Relaxed structures: F-43m ZnTe(100) on F-43m CuI(100)

2 cells of ZnTe(100) on 2 of CuI(100), with [001] along [001]; the film is strained by −1.7% and −1.7% in the plane and +1.9% along its normal. The learned potential PET-MAD placed the film on the substrate, for up to three pairs of terminations. DFT then relaxed up to 6 Å on each side of the interface, with the rest of the substrate held and the rest of the film rigid, and the same atoms of each slab alone.

The interface (14 Cu, 14 I, 12 Te and 12 Zn atoms), relaxed in r2SCAN+rVV10:
52
Lattice="4.2321 4.2321 0 -4.2321 4.2321 0 0 0 53.76" pbc="T T F"
I -0.016 2.108 6.804
Cu -0.004 0.801 8.907
Cu -0.004 3.424 8.902
I -2.119 4.234 10.124
I 2.111 4.23 10.125
Cu -2.106 6.347 11.63
Cu 2.11 6.347 11.626
I 0 2.116 13.13
I 0 6.348 13.13
Cu 0 0 14.626
Cu 0 4.232 14.626
I -2.116 4.232 16.122
I 2.116 4.232 16.122
Cu -2.116 2.116 17.619
Cu 2.116 2.116 17.619
I 0 2.116 19.115
I 0 6.348 19.115
Cu 0 0 20.611
Cu 0 4.232 20.611
I -2.116 4.232 22.108
I 2.116 4.232 22.108
Cu 2.119 2.122 23.604
Cu 2.121 6.342 23.603
I 0.003 2.114 25.083
I 0.003 6.344 25.083
Cu 0.043 4.229 26.615
Cu 4.2 4.227 26.609
Te 2.124 4.227 28.014
I -2.113 4.227 28.093
Zn 2.127 2.268 29.675
Zn 2.128 6.188 29.672
Te 0.01 2.114 31.19
Te 0.011 6.345 31.189
Zn -4.218 4.228 32.744
Zn 0.009 4.231 32.745
Te -2.106 4.229 34.279
Te 2.127 4.229 34.279
Zn -2.106 2.113 35.829
Zn -2.106 6.345 35.829
Te 0.011 2.113 37.379
Te 0.011 6.345 37.379
Zn -4.222 4.229 38.929
Zn 0.01 4.229 38.929
Te -2.106 4.229 40.479
Te 2.127 4.229 40.479
Zn 2.126 2.134 42.021
Zn 2.129 6.326 42.02
Te 0.011 2.114 43.589
Te 0.009 6.339 43.581
Zn -3.668 4.224 45.013
Zn -0.555 4.231 45.02
Te -2.117 4.22 46.956

The strained slab of F-43m ZnTe(100) alone (12 Te and 12 Zn atoms), relaxed in r2SCAN+rVV10:
24
Lattice="4.2321 4.2321 0 -4.2321 4.2321 0 0 0 33.6" pbc="T T F"
Te 2.12 4.223 7.203
Zn 2.123 2.675 9.145
Zn 2.125 5.773 9.143
Te 0.007 2.11 10.593
Te 0.009 6.343 10.592
Zn -4.201 4.226 12.155
Zn -0.011 4.227 12.155
Te -2.106 4.229 13.699
Te 2.127 4.229 13.699
Zn -2.106 2.113 15.249
Zn -2.106 6.345 15.249
Te 0.011 2.113 16.799
Te 0.011 6.345 16.799
Zn -4.222 4.229 18.349
Zn 0.01 4.229 18.349
Te -2.106 4.229 19.899
Te 2.127 4.229 19.899
Zn 2.126 2.134 21.441
Zn 2.129 6.326 21.44
Te 0.011 2.114 23.009
Te 0.009 6.339 23.001
Zn -3.668 4.224 24.433
Zn -0.555 4.231 24.44
Te -2.117 4.22 26.376

The interface (14 Cu, 14 I, 12 Te and 12 Zn atoms), relaxed in r2SCAN+rVV10:
52
Lattice="4.2321 4.2321 0 -4.2321 4.2321 0 0 0 50.4" pbc="T T F"
I -0.122 2.044 6.829
I 0.113 6.284 6.841
Cu 2.108 2.865 7.639
Cu 0.019 4.155 8.324
Cu -0.026 8.394 8.33
I -2.119 4.219 9.929
I 2.112 4.225 9.985
Cu -2.116 2.116 11.453
Cu 2.116 2.116 11.453
I 0 2.116 12.95
I 0 6.348 12.95
Cu 0 0 14.446
Cu 0 4.232 14.446
I -2.116 4.232 15.942
I 2.116 4.232 15.942
Cu -2.116 2.116 17.439
Cu 2.116 2.116 17.439
I 0 2.116 18.935
I 0 6.348 18.935
Cu 0 0 20.431
Cu 0 4.232 20.431
I -2.114 4.232 21.923
I 2.112 4.232 21.923
Cu -2.115 2.114 23.411
Cu -2.109 6.348 23.412
I 0.002 2.108 24.895
I 0.003 6.357 24.9
Cu 0.009 4.225 26.487
Zn -4.222 4.236 26.677
Te -2.028 4.234 27.952
Te 2.043 4.236 27.952
Zn -2.11 2.119 29.504
Zn -2.109 6.352 29.504
Te 0.005 2.118 31.044
Te 0.007 6.351 31.045
Zn -4.223 4.236 32.586
Zn 0.009 4.236 32.586
Te -2.107 4.236 34.136
Te 2.125 4.236 34.136
Zn -2.107 2.119 35.687
Zn -2.107 6.352 35.687
Te 0.009 2.119 37.237
Te 0.009 6.352 37.237
Zn -4.223 4.236 38.787
Zn 0.009 4.236 38.787
Te -2.094 4.232 40.338
Te 2.111 4.234 40.339
Zn -2.109 2.117 41.904
Zn -2.106 6.348 41.901
Te 0.01 1.804 43.516
Te 0.007 6.652 43.522
Zn 0.012 4.226 43.571

The strained slab of F-43m ZnTe(100) alone (12 Te and 12 Zn atoms), relaxed in r2SCAN+rVV10:
24
Lattice="4.2321 4.2321 0 -4.2321 4.2321 0 0 0 28.8" pbc="T T F"
Zn 0.001 0.006 6.517
Te -1.806 4.233 6.569
Te 1.81 4.236 6.572
Zn -2.11 2.119 8.187
Zn -2.109 6.351 8.184
Te 0.006 2.103 9.752
Te 0.006 6.367 9.753
Zn -4.223 4.236 11.299
Zn 0.009 4.236 11.299
Te -2.107 4.236 12.849
Te 2.125 4.236 12.849
Zn -2.107 2.119 14.399
Zn -2.107 6.352 14.399
Te 0.009 2.119 15.949
Te 0.009 6.352 15.949
Zn -4.223 4.236 17.499
Zn 0.009 4.236 17.499
Te -2.094 4.232 19.05
Te 2.111 4.234 19.052
Zn -2.109 2.117 20.616
Zn -2.106 6.348 20.613
Te 0.01 1.804 22.228
Te 0.007 6.652 22.234
Zn 0.012 4.226 22.283

The interface (14 Cu, 14 I, 12 Te and 12 Zn atoms), relaxed in r2SCAN+rVV10:
52
Lattice="4.2321 4.2321 0 -4.2321 4.2321 0 0 0 53.76" pbc="T T F"
I -0.122 2.044 6.899
I 0.113 6.284 6.911
Cu 2.108 2.865 7.708
Cu 0.019 4.155 8.393
Cu -0.026 8.394 8.4
I -2.119 4.219 9.999
I 2.112 4.225 10.055
Cu -2.116 2.116 11.523
Cu 2.116 2.116 11.523
I 0 2.116 13.019
I 0 6.348 13.019
Cu 0 0 14.515
Cu 0 4.232 14.515
I -2.116 4.232 16.012
I 2.116 4.232 16.012
Cu -2.116 2.116 17.508
Cu 2.116 2.116 17.508
I 0 2.116 19.004
I 0 6.348 19.004
Cu 0 0 20.501
Cu 0 4.232 20.501
I -2.113 4.232 21.987
I 2.111 4.233 21.988
Cu 2.1 2.115 23.505
Cu 2.101 6.352 23.507
I -0.015 2.008 24.994
I -0.015 6.444 24.995
Cu 0.64 4.226 25.943
Te 2.387 4.223 27.74
Zn 1.849 2.656 29.628
Zn 1.85 5.788 29.629
Te -0.235 2.123 31.076
Te -0.235 6.322 31.075
Zn 4.071 4.222 32.627
Zn -0.198 4.223 32.651
Te -2.3 4.222 34.184
Te 1.932 4.222 34.184
Zn 1.932 2.106 35.734
Zn 1.932 6.338 35.734
Te -0.184 2.106 37.285
Te -0.184 6.338 37.285
Zn -0.184 4.222 38.835
Zn 4.048 4.222 38.835
Te -2.3 4.222 40.385
Te 1.932 4.222 40.385
Zn 1.931 2.127 41.926
Zn 1.935 6.319 41.926
Te -0.184 2.107 43.494
Te -0.185 6.332 43.487
Zn -3.862 4.218 44.918
Zn -0.75 4.224 44.925
Te -2.312 4.214 46.862
